Relaxed structures from a DFT study of an O vacancy near the interface of amorphous Al2O3 on bixbyite In2O3(001)

They can include metastable forms and reference structures, such as a clean host or a free molecule. Learned potentials proposed many of the starting structures, and made any amorphous part.

A reaction's end (Al44HIn48O137, charge +1), relaxed in r2SCAN:
230
Lattice="10.1571 0 0 0 10.1571 0 0 0 26.5713" pbc="T T T"
O 6.512 4.148 0.064
O 1.925 4.523 0.057
O 3.988 9.588 0.255
H 2.478 5.262 0.375
In 2.882 7.748 0.882
In 7.856 2.706 1.124
In 0.025 4.953 1.12
In 0.25 9.738 1.077
In 7.603 7.748 1.193
In 5.333 0.599 1.251
In 2.721 2.703 1.252
In 5.321 5.522 1.335
O 9.329 1.204 2.051
O 4.174 4.023 2.168
O 1.183 6.34 2.156
O 6.322 9.107 2.168
O 1.806 9.091 2.359
O 3.701 1.313 2.538
O 8.725 4.1 2.494
O 9.118 8.629 2.461
O 6.524 1.766 2.617
O 1.366 3.614 2.559
O 6.845 6.329 2.551
O 4.064 6.765 2.602
In 7.855 0.114 3.33
In 2.669 5.235 3.37
In 0.529 7.721 3.649
In 9.999 2.648 3.663
In 4.934 2.69 3.771
In 5.561 7.766 3.768
In 2.697 0.126 3.992
In 7.826 5.225 4.099
O 1.385 1.707 4.801
O 6.463 3.683 4.835
O 9.137 6.812 4.817
O 4.032 8.758 4.822
O 8.772 1.269 4.856
O 3.678 4.121 4.904
O 1.746 6.351 4.916
O 6.835 9.2 4.879
O 1.266 9.109 5.183
O 4.125 1.344 5.271
O 9.253 4.02 5.251
O 6.376 6.433 5.289
In 0.183 0.496 6.219
In 2.712 2.695 6.239
In 7.807 2.699 6.237
In 0.181 5.583 6.248
In 2.691 7.787 6.243
In 7.799 7.787 6.242
In 5.25 9.984 6.239
In 5.247 4.901 6.262
O 6.367 1.373 7.188
O 1.299 4.046 7.217
O 4.124 6.444 7.209
O 9.226 9.125 7.193
O 1.739 1.277 7.579
O 9.146 1.732 7.636
O 6.833 4.127 7.568
O 8.766 6.36 7.574
O 6.439 8.762 7.642
O 3.662 9.214 7.572
O 4.052 3.665 7.678
O 1.366 6.821 7.671
In 7.785 0.173 8.414
In 2.712 5.247 8.45
In 0.523 2.706 8.77
In 5.6 2.711 8.787
In 4.889 7.802 8.767
In 9.979 7.788 8.784
In 2.699 0.174 9.122
In 7.794 5.252 9.107
O 6.442 6.832 9.845
O 6.821 1.29 9.947
O 4.037 1.747 9.94
O 9.144 3.671 9.879
O 1.351 8.768 9.905
O 1.738 4.134 10
O 3.66 6.388 9.98
O 8.746 9.22 9.95
O 6.39 4.072 10.32
O 4.109 9.16 10.335
O 1.271 1.373 10.363
O 9.217 6.442 10.351
In 5.219 0.542 11.326
In 7.815 2.721 11.284
In 0.169 4.889 11.315
In 5.274 5.619 11.29
In 2.701 7.829 11.309
In 7.748 7.799 11.289
In 0.137 10.004 11.315
In 2.697 2.692 11.356
O 4.154 4.051 12.191
O 6.302 9.142 12.236
O 9.206 1.382 12.388
O 1.259 6.438 12.354
O 6.445 1.825 12.627
O 6.824 6.373 12.619
O 8.789 4.128 12.658
O 4.044 6.891 12.698
O 9.11 8.775 12.661
O 1.692 9.198 12.675
O 1.398 3.663 12.79
O 3.636 1.327 12.859
In 7.692 0.145 13.428
In 2.761 5.291 13.405
In 4.949 2.772 13.83
In 0.415 7.744 13.807
In 10.012 2.742 13.931
In 5.526 7.772 13.925
In 7.903 5.323 14.163
In 2.562 0.086 14.277
O 3.965 4.377 14.854
O 8.947 6.984 14.907
O 6.979 8.987 14.884
O 4.161 9.079 15.009
O 1.076 1.424 15.105
O 6.739 3.597 15.052
O 8.692 1.13 15.206
O 5.814 1.292 15.181
O 6.163 6.208 15.278
O 2.11 6.288 15.26
O 9.363 4.157 15.382
O 1.119 8.91 15.46
Al 7.276 2.033 15.773
Al 7.975 8.066 15.934
Al 4.779 0.204 16.054
Al 10.13 0.172 16.097
Al 5.962 4.741 16.185
O 3.358 1.216 16.31
Al 3.093 4.978 16.305
O 1.652 3.902 16.451
Al 1.704 7.356 16.658
Al 1.904 2.103 16.751
Al 0.091 4.787 16.75
O 9.116 9.047 16.918
O 4.636 4.086 17.165
O 0.176 6.51 17.262
O 7.422 4.879 17.357
O 7.021 7.639 17.363
O 0.609 1.076 17.539
O 7.337 2.091 17.547
O 5.635 9.996 17.52
O 3.035 6.245 17.607
O 1.419 8.541 18.021
Al 9.818 8.084 18.329
Al 7.995 3.521 18.392
O 9.773 3.96 18.361
Al 7.412 6.297 18.377
O 2.412 2.769 18.518
Al 5.848 8.45 18.455
Al 4.133 3.187 18.573
Al 6.545 0.869 18.691
O 4.182 8.205 18.953
O 5.906 6.459 19.245
Al 0.722 0.648 19.261
Al 3.829 6.388 19.286
Al 2.568 8.71 19.312
O 5.018 1.813 19.394
Al 1.065 3.538 19.436
O 8.727 6.921 19.429
O 6.803 9.425 19.569
O 9.706 9.467 19.628
O 6.905 3.905 19.714
O 4.181 4.541 19.698
O 2.421 0.232 19.785
O 7.712 1.446 20.048
O 0.256 2.118 20.171
O 2.209 7.232 20.177
O 1.784 4.672 20.59
Al 5.876 5.239 20.612
Al 8.191 9.814 20.649
Al 3.923 0.939 20.75
Al 6.433 2.533 20.9
O 4.369 6.299 21.215
Al 8.465 6.777 21.233
Al 3.575 4.127 21.425
Al 9.196 2.233 21.516
O 3.046 2.343 21.474
Al 1.545 6.241 21.45
O 5.516 1.162 21.733
O 7.224 5.67 21.731
O 5.386 3.886 21.775
O 7.806 8.356 21.796
O 3.722 9.405 21.78
O 9.979 6.132 21.941
O 9.078 0.517 22.015
O 7.715 2.935 22.09
Al 3.965 7.66 22.222
O 0.134 3.325 22.49
Al 1.792 2.675 22.797
O 2.351 7.212 22.833
O 1.429 0.835 22.922
O 2.696 4.34 22.968
Al 6.904 4.192 23.073
Al 2.893 10.061 23.18
Al 9.915 4.912 23.315
Al 10.057 0.05 23.373
Al 6.911 8.276 23.365
Al 5.665 1.176 23.483
O 5.17 7.685 23.565
O 10.131 8.53 23.865
O 6.828 9.995 24.006
O 4.019 0.901 24.076
O 6.075 2.735 24.148
O 8.43 4.626 24.143
O 6.119 5.277 24.241
O 0.933 5.783 24.428
O 7.876 7.29 24.433
Al 1.512 7.707 24.429
O 1.582 2.921 24.607
O 2.531 9.181 24.62
O 9.424 0.993 24.785
Al 2.295 4.58 24.757
Al 4.986 6.415 24.912
O 3.998 4.902 25.311
Al 7.855 0.329 25.398
Al 7.503 5.652 25.352
Al 9.316 7.761 25.407
Al 5.235 3.473 25.51
Al 0.387 2.135 25.619
Al 3.227 0.514 25.703
O 0.795 7.974 26.181
O 4.155 2.186 26.32
O 6.059 6.774 26.323
O 8.531 9.122 26.315
O 1.579 1.088 26.525
O 6.923 1.232 26.505
O 8.783 6.293 26.547
O 9.599 3.226 26.564

A reaction's end (Al44HIn48O137, charge +1), relaxed in r2SCAN:
230
Lattice="10.1571 0 0 0 10.1571 0 0 0 26.5713" pbc="T T T"
O 1.801 4.346 0.003
O 6.568 4.366 0.02
O 8.772 6.355 0.003
O 1.505 1.299 0.152
In 7.78 2.865 1.133
In 0.077 5.01 1.07
In 2.389 7.785 1.074
In 5.281 0.739 1.202
In 7.573 7.881 1.183
In 5.237 5.694 1.251
In 0.128 10.105 1.288
In 2.688 2.999 1.357
O 6.205 9.24 2.097
O 9.194 1.466 2.16
O 4.194 4.216 2.247
O 1.047 6.527 2.194
O 3.896 6.949 2.409
O 1.661 9.28 2.441
O 3.651 1.44 2.457
O 8.691 4.27 2.473
O 6.732 6.484 2.521
O 8.994 8.834 2.529
O 6.436 1.915 2.587
O 1.308 3.84 2.685
In 7.714 0.286 3.388
In 2.623 5.403 3.435
In 9.924 2.837 3.741
In 0.378 7.88 3.75
In 5.453 7.892 3.717
In 4.886 2.82 3.787
In 2.646 0.275 4.021
In 7.73 5.343 4.071
O 1.317 1.831 4.817
O 9.027 6.911 4.843
O 3.938 8.847 4.804
O 8.693 1.393 4.904
O 6.411 3.787 4.854
O 3.616 4.239 4.937
O 1.648 6.487 4.939
O 6.721 9.303 4.87
O 1.206 9.235 5.232
O 4.069 1.452 5.252
O 9.154 4.153 5.284
O 6.265 6.546 5.253
In 0.109 0.603 6.246
In 2.651 2.8 6.26
In 7.737 2.803 6.277
In 5.191 5.006 6.284
In 0.102 5.679 6.282
In 2.62 7.893 6.274
In 7.697 7.875 6.252
In 5.176 10.078 6.25
O 6.297 1.459 7.205
O 1.229 4.135 7.237
O 4.055 6.536 7.225
O 9.148 9.207 7.195
O 1.692 1.362 7.593
O 6.764 4.221 7.594
O 8.688 6.452 7.591
O 3.613 9.303 7.58
O 9.085 1.821 7.67
O 3.995 3.748 7.699
O 1.304 6.9 7.694
O 6.37 8.847 7.652
In 7.731 0.246 8.423
In 2.651 5.322 8.466
In 0.483 2.774 8.792
In 5.542 2.784 8.808
In 4.845 7.865 8.78
In 9.916 7.868 8.791
In 2.649 0.24 9.135
In 7.758 5.315 9.129
O 9.108 3.735 9.897
O 6.399 6.888 9.858
O 1.312 8.823 9.913
O 6.777 1.35 9.957
O 4.001 1.794 9.957
O 1.709 4.185 10.024
O 3.628 6.434 9.995
O 8.696 9.284 9.964
O 6.364 4.119 10.342
O 4.067 9.209 10.341
O 1.233 1.43 10.383
O 9.19 6.498 10.367
In 5.196 0.572 11.324
In 7.794 2.761 11.292
In 0.144 4.937 11.329
In 5.246 5.659 11.3
In 7.714 7.84 11.296
In 2.672 7.866 11.312
In 0.106 10.049 11.319
In 2.672 2.73 11.373
O 4.143 4.073 12.211
O 6.269 9.169 12.249
O 9.182 1.414 12.402
O 1.254 6.463 12.36
O 6.434 1.843 12.628
O 6.814 6.391 12.629
O 8.79 4.147 12.672
O 4.026 6.92 12.707
O 9.082 8.81 12.665
O 1.67 9.232 12.67
O 1.399 3.692 12.823
O 3.629 1.345 12.874
In 7.665 0.167 13.437
In 2.77 5.307 13.418
In 4.957 2.771 13.833
In 0.386 7.769 13.778
In 10.019 2.74 13.937
In 5.529 7.761 13.932
In 7.907 5.321 14.175
In 2.577 0.077 14.275
O 4.059 4.416 14.875
O 8.96 6.977 14.906
O 6.976 8.983 14.889
O 6.763 3.57 15.048
O 4.163 9.055 15.022
O 1.088 1.407 15.112
O 8.706 1.11 15.215
O 5.834 1.275 15.183
O 2.118 6.229 15.258
O 6.194 6.196 15.291
O 9.385 4.14 15.399
O 1.13 8.884 15.437
Al 7.294 2.014 15.787
Al 7.979 8.055 15.921
Al 10.142 0.15 16.092
Al 4.806 0.179 16.053
Al 5.929 4.701 16.149
O 3.381 1.187 16.309
Al 3.124 4.935 16.312
O 1.69 3.861 16.463
Al 1.734 7.335 16.613
Al 1.924 2.06 16.751
Al 0.133 4.755 16.755
O 9.132 9.019 16.91
O 4.657 4.002 17.181
O 7.436 4.828 17.338
O 0.222 6.479 17.26
O 7.033 7.615 17.348
O 0.629 1.039 17.545
O 5.665 9.975 17.522
O 7.384 2.042 17.565
O 3.111 6.222 17.565
O 1.453 8.536 17.956
Al 7.42 6.255 18.329
Al 9.854 8.04 18.294
Al 8.03 3.494 18.377
O 9.817 3.92 18.375
Al 5.881 8.43 18.438
O 2.441 2.686 18.521
Al 4.169 3.089 18.587
Al 6.594 0.82 18.707
O 4.235 8.161 18.964
Al 3.891 6.322 19.246
O 5.915 6.365 19.199
Al 2.603 8.636 19.247
Al 0.781 0.58 19.256
O 5.072 1.729 19.432
Al 1.104 3.444 19.439
O 8.734 6.871 19.388
O 6.861 9.362 19.562
O 9.764 9.399 19.615
O 6.945 3.828 19.714
O 4.197 4.446 19.707
O 2.462 0.134 19.795
O 2.205 7.098 19.99
O 7.766 1.361 20.09
O 0.299 2.043 20.19
Al 5.885 5.157 20.571
Al 8.268 9.757 20.638
O 1.815 4.526 20.662
Al 3.97 0.815 20.802
Al 6.495 2.461 20.916
O 4.402 6.222 21.168
Al 8.463 6.711 21.177
Al 1.498 6.162 21.257
O 3.089 2.233 21.448
Al 3.615 4.031 21.46
Al 9.277 2.143 21.558
O 7.211 5.635 21.711
O 5.575 1.108 21.793
O 5.446 3.821 21.773
O 9.962 5.99 21.829
O 7.916 8.312 21.778
O 3.788 9.324 21.808
O 9.196 0.434 22.04
O 7.811 2.919 22.083
Al 3.986 7.564 22.185
O 0.268 3.122 22.629
O 2.32 6.997 22.594
Al 1.969 2.479 22.857
Al 6.942 4.193 23.018
O 1.617 0.603 23.086
O 2.918 4.071 23.116
Al 9.959 4.781 23.213
Al 7.035 8.296 23.337
O 5.349 7.645 23.391
Al 3.066 9.789 23.352
Al 0.003 10.148 23.422
Al 5.712 1.183 23.54
O 0.121 8.47 23.902
O 6.905 10 24.043
O 4.038 0.874 24.128
O 6.109 2.771 24.149
O 8.457 4.648 24.059
Al 1.588 7.383 24.243
O 6.117 5.245 24.289
O 1.014 5.553 24.264
O 3.033 8.439 24.446
O 7.951 7.305 24.458
O 1.88 2.588 24.703
O 9.516 1.016 24.791
Al 5.059 6.581 24.813
Al 2.369 4.49 24.861
O 3.949 5.261 25.348
Al 7.607 5.639 25.334
Al 7.95 0.361 25.425
Al 5.324 3.794 25.373
Al 9.446 7.74 25.443
Al 3.101 1.373 25.624
Al 0.378 2.255 25.68
H 3.953 9.339 25.887
O 1.011 7.529 26.001
O 4.209 2.608 26.27
O 5.907 7.054 26.296
O 8.734 9.167 26.331
O 6.967 1.238 26.525
O 9.438 3.324 26.463
O 3.745 10.03 26.544

A reaction's end (Al44HIn48O137, charge +1), relaxed in r2SCAN:
230
Lattice="10.1571 0 0 0 10.1571 0 0 0 26.5713" pbc="T T T"
O 6.472 4.024 0.142
O 1.924 4.436 0.107
O 3.84 9.449 0.347
In 0.113 4.927 1.04
In 7.836 2.704 1.146
In 2.596 7.837 1.062
In 5.255 0.572 1.248
In 2.696 2.8 1.217
In 5.307 5.448 1.232
In 7.593 7.742 1.161
In 0.144 9.903 1.16
O 9.258 1.279 2.147
O 1.177 6.443 2.136
O 6.291 9.101 2.129
O 4.167 4.051 2.222
O 3.975 6.811 2.314
O 1.657 9.197 2.44
O 3.626 1.344 2.534
O 8.732 4.161 2.471
O 6.755 6.339 2.518
O 9.046 8.67 2.489
O 6.456 1.748 2.629
O 1.341 3.658 2.631
In 2.633 5.251 3.332
In 7.775 0.145 3.361
In 9.956 2.712 3.702
In 0.444 7.758 3.688
In 5.499 7.77 3.678
In 4.887 2.697 3.769
In 2.644 0.183 4.023
In 7.767 5.233 4.06
O 3.973 8.736 4.747
O 1.329 1.735 4.832
O 6.422 3.69 4.828
O 9.073 6.817 4.813
O 8.719 1.29 4.884
O 3.634 4.152 4.907
O 1.704 6.369 4.883
O 6.758 9.198 4.864
O 6.297 6.45 5.234
O 1.229 9.129 5.214
O 4.078 1.35 5.279
O 9.188 4.051 5.264
In 0.133 0.515 6.238
In 2.67 2.722 6.247
In 7.758 2.712 6.248
In 0.135 5.596 6.247
In 2.655 7.792 6.23
In 7.731 7.788 6.231
In 5.208 9.982 6.226
In 5.206 4.913 6.253
O 6.319 1.377 7.187
O 1.253 4.063 7.217
O 4.084 6.456 7.2
O 9.166 9.131 7.179
O 3.627 9.221 7.544
O 1.705 1.292 7.585
O 6.788 4.146 7.566
O 8.716 6.375 7.563
O 6.394 8.765 7.631
O 9.104 1.746 7.652
O 4.014 3.679 7.677
O 1.323 6.832 7.652
In 7.742 0.18 8.415
In 2.673 5.26 8.45
In 0.491 2.715 8.78
In 5.564 2.723 8.791
In 4.855 7.806 8.765
In 9.941 7.804 8.774
In 2.671 0.182 9.116
In 7.764 5.263 9.109
O 6.414 6.845 9.845
O 6.79 1.302 9.945
O 4.01 1.75 9.935
O 9.115 3.686 9.879
O 1.327 8.774 9.892
O 8.718 9.231 9.944
O 1.711 4.142 9.995
O 3.633 6.397 9.973
O 6.367 4.082 10.316
O 9.195 6.452 10.341
O 4.086 9.169 10.319
O 1.25 1.381 10.363
In 5.196 0.548 11.329
In 7.795 2.731 11.287
In 0.146 4.901 11.317
In 5.255 5.629 11.295
In 2.682 7.838 11.308
In 7.728 7.808 11.292
In 0.118 10.013 11.313
In 2.679 2.698 11.357
O 4.14 4.055 12.179
O 6.283 9.151 12.237
O 1.245 6.447 12.349
O 9.188 1.391 12.384
O 6.428 1.833 12.625
O 6.813 6.379 12.622
O 8.772 4.134 12.659
O 4.034 6.899 12.693
O 9.098 8.782 12.654
O 1.686 9.212 12.664
O 1.377 3.67 12.777
O 3.631 1.33 12.854
In 7.676 0.155 13.43
In 2.747 5.29 13.401
In 4.945 2.774 13.841
In 0.411 7.758 13.803
In 10.006 2.746 13.936
In 5.52 7.764 13.937
In 7.901 5.329 14.171
In 2.567 0.089 14.279
O 3.923 4.335 14.835
O 8.951 6.991 14.903
O 6.986 8.98 14.88
O 4.167 9.08 15.012
O 1.089 1.439 15.106
O 6.752 3.595 15.069
O 8.703 1.136 15.202
O 5.829 1.285 15.177
O 6.145 6.184 15.28
O 2.138 6.296 15.253
O 9.381 4.173 15.382
O 1.127 8.925 15.443
Al 7.285 2.028 15.782
Al 8.005 8.087 15.934
Al 4.793 0.203 16.061
Al 10.152 0.189 16.099
Al 6.015 4.737 16.229
O 3.371 1.216 16.309
Al 3.116 4.973 16.3
O 1.667 3.91 16.458
Al 1.736 7.352 16.654
Al 1.926 2.116 16.759
Al 0.11 4.792 16.76
O 9.141 9.065 16.918
O 4.66 4.081 17.16
O 0.202 6.52 17.253
O 7.474 4.876 17.372
O 7.059 7.632 17.351
O 0.63 1.093 17.545
O 5.669 9.991 17.516
O 7.365 2.091 17.552
O 3.066 6.241 17.598
O 1.459 8.556 17.992
Al 9.86 8.103 18.325
Al 8.04 3.508 18.411
O 9.812 3.97 18.381
Al 7.468 6.304 18.379
O 2.439 2.785 18.526
Al 5.889 8.441 18.453
Al 4.165 3.191 18.586
Al 6.571 0.865 18.699
O 4.221 8.204 18.941
O 5.952 6.46 19.23
Al 0.759 0.672 19.272
Al 3.857 6.388 19.282
Al 2.607 8.724 19.286
O 5.043 1.804 19.386
O 8.78 6.939 19.423
Al 1.109 3.556 19.466
O 6.848 9.416 19.564
O 9.753 9.482 19.623
O 6.939 3.897 19.716
O 4.222 4.541 19.71
O 2.458 0.243 19.771
O 7.74 1.439 20.049
O 2.235 7.232 20.125
O 0.292 2.137 20.195
O 1.835 4.68 20.636
Al 5.92 5.244 20.603
Al 8.239 9.828 20.648
Al 3.966 0.952 20.747
Al 6.499 2.538 20.918
O 4.412 6.31 21.195
Al 8.518 6.79 21.226
Al 1.586 6.279 21.429
O 3.101 2.357 21.48
Al 3.633 4.144 21.47
Al 9.281 2.238 21.585
O 5.566 1.177 21.743
O 7.279 5.679 21.701
O 5.45 3.896 21.787
O 7.869 8.369 21.793
O 3.772 9.434 21.76
O 10.03 6.153 21.942
O 9.143 0.508 22.028
O 7.781 2.944 22.108
Al 4.037 7.687 22.193
O 0.211 3.337 22.538
Al 1.879 2.688 22.837
O 2.409 7.238 22.77
O 1.484 0.839 22.892
Al 6.943 4.211 23.075
O 2.812 4.316 23.055
Al 2.952 10.085 23.171
Al 9.992 4.935 23.324
Al 10.142 0.016 23.382
Al 6.954 8.302 23.35
Al 5.714 1.175 23.492
O 5.241 7.717 23.513
O 0.109 8.504 23.927
O 6.885 10.008 24.012
O 4.082 0.883 24.115
O 8.476 4.698 24.124
O 6.136 2.727 24.177
O 6.159 5.354 24.18
O 1.019 5.753 24.433
Al 1.704 7.622 24.436
O 7.958 7.395 24.457
O 1.673 2.848 24.634
O 2.544 9.225 24.605
O 9.471 0.985 24.766
Al 2.363 4.53 24.917
Al 4.918 6.376 24.866
Al 7.539 5.789 25.25
H 3.361 6.989 25.299
Al 7.916 0.322 25.4
O 4.127 4.723 25.438
Al 9.467 7.765 25.426
Al 0.415 2.143 25.616
Al 5.263 3.309 25.587
Al 3.19 0.424 25.727
O 0.994 7.855 26.202
O 6.057 6.751 26.284
O 8.688 9.143 26.346
O 4.188 2.014 26.4
O 8.818 6.327 26.535
O 1.535 1.049 26.568
O 6.945 1.138 26.55
O 9.552 3.169 26.556

A reaction's end (Al44HIn48O137, charge +1), relaxed in r2SCAN:
230
Lattice="10.1571 0 0 0 10.1571 0 0 0 26.5713" pbc="T T T"
O 1.764 4.288 0.001
O 6.556 4.35 0.029
O 3.831 10.071 0.09
O 1.483 1.239 0.156
H 1.024 7.048 0.248
In 3.032 8.26 1.002
In 7.779 2.849 1.13
In 0.066 4.935 1.115
In 5.307 0.751 1.223
In 7.606 7.877 1.194
In 5.266 5.71 1.278
In 0.181 10.076 1.295
In 2.708 2.989 1.35
O 1.09 6.545 2.033
O 6.257 9.239 2.13
O 9.226 1.44 2.166
O 4.196 4.238 2.23
O 1.748 9.306 2.447
O 3.663 1.5 2.533
O 8.689 4.228 2.494
O 6.799 6.475 2.531
O 4.022 6.977 2.546
O 9.053 8.826 2.507
O 6.454 1.915 2.607
O 1.324 3.833 2.695
In 7.755 0.283 3.383
In 2.648 5.448 3.351
In 9.944 2.821 3.748
In 0.468 7.846 3.652
In 4.892 2.845 3.796
In 5.532 7.896 3.776
In 2.672 0.3 4.054
In 7.772 5.347 4.086
O 1.332 1.84 4.839
O 9.088 6.928 4.815
O 3.991 8.883 4.829
O 8.716 1.393 4.91
O 6.433 3.797 4.856
O 3.628 4.271 4.92
O 1.688 6.494 4.891
O 6.78 9.317 4.892
O 1.226 9.229 5.21
O 4.096 1.476 5.292
O 9.183 4.155 5.288
O 6.33 6.547 5.285
In 0.139 0.597 6.247
In 2.648 7.903 6.25
In 2.67 2.827 6.256
In 7.76 2.808 6.278
In 5.207 5.012 6.277
In 0.141 5.697 6.253
In 7.758 7.884 6.255
In 5.204 10.09 6.266
O 6.327 1.465 7.214
O 1.247 4.151 7.233
O 4.076 6.546 7.213
O 9.185 9.213 7.209
O 1.715 1.373 7.594
O 6.782 4.224 7.591
O 8.725 6.449 7.584
O 3.633 9.305 7.585
O 9.108 1.821 7.667
O 4.016 3.763 7.7
O 1.331 6.913 7.668
O 6.402 8.849 7.654
In 7.756 0.249 8.43
In 2.668 5.333 8.46
In 0.502 2.779 8.787
In 5.558 2.787 8.807
In 4.864 7.87 8.775
In 9.942 7.861 8.793
In 2.663 0.241 9.133
In 7.776 5.316 9.122
O 9.119 3.73 9.895
O 6.413 6.884 9.852
O 1.327 8.821 9.911
O 6.789 1.348 9.959
O 4.014 1.795 9.952
O 1.722 4.188 10.016
O 3.642 6.439 9.987
O 8.713 9.278 9.966
O 6.377 4.119 10.338
O 4.079 9.208 10.341
O 1.242 1.427 10.38
O 9.202 6.493 10.362
In 5.204 0.571 11.325
In 7.801 2.758 11.294
In 0.151 4.929 11.329
In 5.253 5.654 11.294
In 7.723 7.835 11.296
In 2.683 7.865 11.312
In 0.116 10.044 11.322
In 2.68 2.727 11.369
O 4.149 4.069 12.204
O 6.276 9.164 12.245
O 9.185 1.407 12.402
O 1.259 6.458 12.352
O 6.438 1.839 12.629
O 6.817 6.386 12.626
O 8.79 4.143 12.67
O 4.029 6.91 12.702
O 9.088 8.803 12.666
O 1.673 9.223 12.669
O 1.397 3.684 12.815
O 3.628 1.338 12.868
In 7.667 0.157 13.439
In 2.769 5.3 13.413
In 4.953 2.76 13.835
In 0.386 7.752 13.781
In 10.017 2.735 13.937
In 5.528 7.75 13.93
In 7.897 5.307 14.177
In 2.569 0.071 14.277
O 4.031 4.391 14.87
O 8.95 6.965 14.903
O 6.972 8.968 14.888
O 4.156 9.041 15.013
O 1.074 1.396 15.112
O 6.751 3.555 15.055
O 8.694 1.096 15.217
O 5.823 1.258 15.18
O 2.097 6.218 15.251
O 6.177 6.173 15.286
O 9.372 4.129 15.396
O 1.119 8.874 15.434
Al 7.281 1.996 15.792
Al 7.97 8.039 15.924
Al 10.13 0.134 16.093
Al 4.794 0.162 16.05
Al 5.925 4.686 16.164
O 3.365 1.168 16.297
Al 3.107 4.917 16.309
O 1.672 3.846 16.467
Al 1.719 7.316 16.616
Al 1.911 2.043 16.753
Al 0.114 4.737 16.76
O 9.119 9.002 16.91
O 4.641 3.984 17.181
O 7.422 4.811 17.344
O 0.205 6.461 17.263
O 7.02 7.596 17.348
O 0.613 1.023 17.546
O 5.644 9.956 17.522
O 7.361 2.024 17.569
O 3.098 6.21 17.555
O 1.433 8.525 17.951
Al 7.403 6.238 18.338
Al 9.837 8.023 18.297
Al 8.006 3.473 18.388
O 9.794 3.896 18.373
Al 5.86 8.409 18.438
O 2.424 2.661 18.518
Al 4.151 3.072 18.593
Al 6.566 0.803 18.713
O 4.212 8.145 18.963
Al 3.866 6.308 19.246
O 5.893 6.348 19.195
Al 2.579 8.618 19.245
Al 0.758 0.559 19.26
O 5.047 1.71 19.437
Al 1.079 3.41 19.432
O 8.717 6.85 19.398
O 6.841 9.344 19.56
O 9.741 9.379 19.616
O 6.916 3.812 19.718
O 4.168 4.431 19.71
O 2.436 0.112 19.801
O 2.168 7.067 19.96
O 7.737 1.345 20.096
O 0.27 2.02 20.194
O 1.781 4.493 20.648
Al 5.852 5.144 20.577
Al 8.244 9.743 20.639
Al 3.939 0.788 20.824
Al 6.468 2.445 20.926
Al 1.446 6.124 21.215
O 4.377 6.22 21.161
Al 8.429 6.694 21.189
O 3.059 2.21 21.459
Al 3.58 4.004 21.465
Al 9.258 2.128 21.574
O 7.175 5.622 21.717
O 5.548 1.091 21.803
O 5.414 3.804 21.775
O 9.925 5.959 21.84
O 7.882 8.301 21.776
O 3.751 9.302 21.826
O 9.177 0.414 22.044
O 7.789 2.91 22.089
Al 3.932 7.54 22.197
O 2.262 6.943 22.547
O 0.248 3.1 22.651
Al 1.955 2.442 22.886
Al 6.91 4.183 23.031
O 1.602 0.565 23.094
O 2.883 4.055 23.118
Al 9.926 4.755 23.237
Al 6.972 8.301 23.32
O 5.298 7.639 23.4
Al 3.053 9.751 23.397
Al 10.146 10.127 23.424
Al 5.682 1.171 23.553
O 0.087 8.438 23.914
O 6.888 9.999 24.039
O 4.023 0.842 24.144
O 8.417 4.651 24.078
O 6.083 2.761 24.155
Al 1.538 7.323 24.177
O 6.066 5.236 24.291
O 0.985 5.539 24.3
O 7.886 7.297 24.423
O 2.953 8.356 24.415
O 1.879 2.552 24.717
O 9.509 0.997 24.79
Al 5.008 6.588 24.834
Al 2.359 4.444 24.873
Al 7.934 0.367 25.418
Al 5.296 3.797 25.376
O 3.914 5.255 25.359
Al 7.537 5.645 25.356
Al 9.332 7.742 25.389
Al 3.166 1.269 25.7
Al 0.388 2.228 25.684
O 0.903 7.589 26.01
O 4.187 2.627 26.266
O 5.972 6.989 26.287
O 8.701 9.163 26.319
O 6.981 1.248 26.532
O 9.434 3.288 26.471
O 8.763 6.353 26.55
